Crystal record: LaNaOTe (P4/nmm)

LaNaOTe was built from LaAgOSe (P4/nmm; itself a constructed crystal) by replacing Ag by Na, then replacing Se by Te.

r2SCAN: meta-GGA DFT (our DFT code), gave the structure
HSE06: hybrid DFT (VASP), relaxed for itself
PBEsol: plane-wave DFT (our DFT code), relaxed for itself
DD-RSH-CAM+SOC: dielectric-dependent hybrid DFT (our DFT code), at the r2SCAN geometry

Computing times, on virtual CPUs of a shared AMD EPYC server
Method | k-points | One run
r2SCAN (our DFT code) | 7×7×3 | 26 s on 1 CPU
PBEsol (our DFT code) | 7×7×3 | 18 s on 1 CPU
r2SCAN+D3(BJ)-ATM (our DFT code) | 7×7×3 | 21 s on 1 CPU
DD-RSH-CAM+SOC (our DFT code) | 4×4×2 | 2.7 min on 4 CPUs
HSE06 (VASP) | 4×4×2 | not given
One run is the wall time to compute the 8-atom cell from scratch, at fixed geometry with those k-points, plus any analysis of its bands, orbitals and charges, which differs between methods. One run of DD-RSH-CAM+SOC (our DFT code) leaves out the run for its permittivity. Semilocal runs correct the energies, forces and stresses of HSE06 (VASP) for a coarse k-mesh, and a single run's time leaves them out.

DD-RSH-CAM is a range-separated dielectric-dependent hybrid on PBE, with full exact exchange at short range and a share 1/ε∞ at long range. Its range is here the published mean, and isn't fitted. By the cell's electronic permittivity in r2SCAN, 1/ε∞ is 18.3%. The HSE06 k-mesh is coarse, which can put its gap about 0.05 eV off.

Property | r2SCAN | HSE06 | PBEsol | DD-RSH-CAM+SOC
Band gap (eV) | 2.54 | 2.85 | 2.08 | 3.05
Formation energy (eV/atom) | −2.401 | −2.325 | −2.160 | n/a
Volume per atom (Å³) | 24.01 | 23.84 | 23.23 | n/a
Mean static permittivity | 16.8 | n/a | 17.0 | n/a
Bulk modulus (GPa) | n/a | n/a | 54 | n/a
Harmonic-mean electron mass (m_e) | 1.744 | 1.592 | 1.271 | n/a

In r2SCAN the gap is indirect; the valence edge is mainly Te p.

At 0 K, r2SCAN finds no imaginary vibration at the zone centre.

The crystal is tetragonal (P4/nmm). Its primitive cell in JSON:
{"lattice_angstrom": [[0.0, 3.0548, -3.0548], [0.0, 3.0548, 3.0548], [10.2894, 0.0, 0.0]], "species": ["O", "O", "Te", "Te", "Na", "Na", "La", "La"], "fractional": [[0.0, 0.0, 0.5], [0.5, 0.5, 0.5], [0.5, 0.0, 0.7938], [0.0, 0.5, 0.2062], [0.0, 0.0, 0.0], [0.5, 0.5, 0.0], [0.5, 0.0, 0.3923], [0.0, 0.5, 0.6077]]}

La has 4 O at 2.43 Å.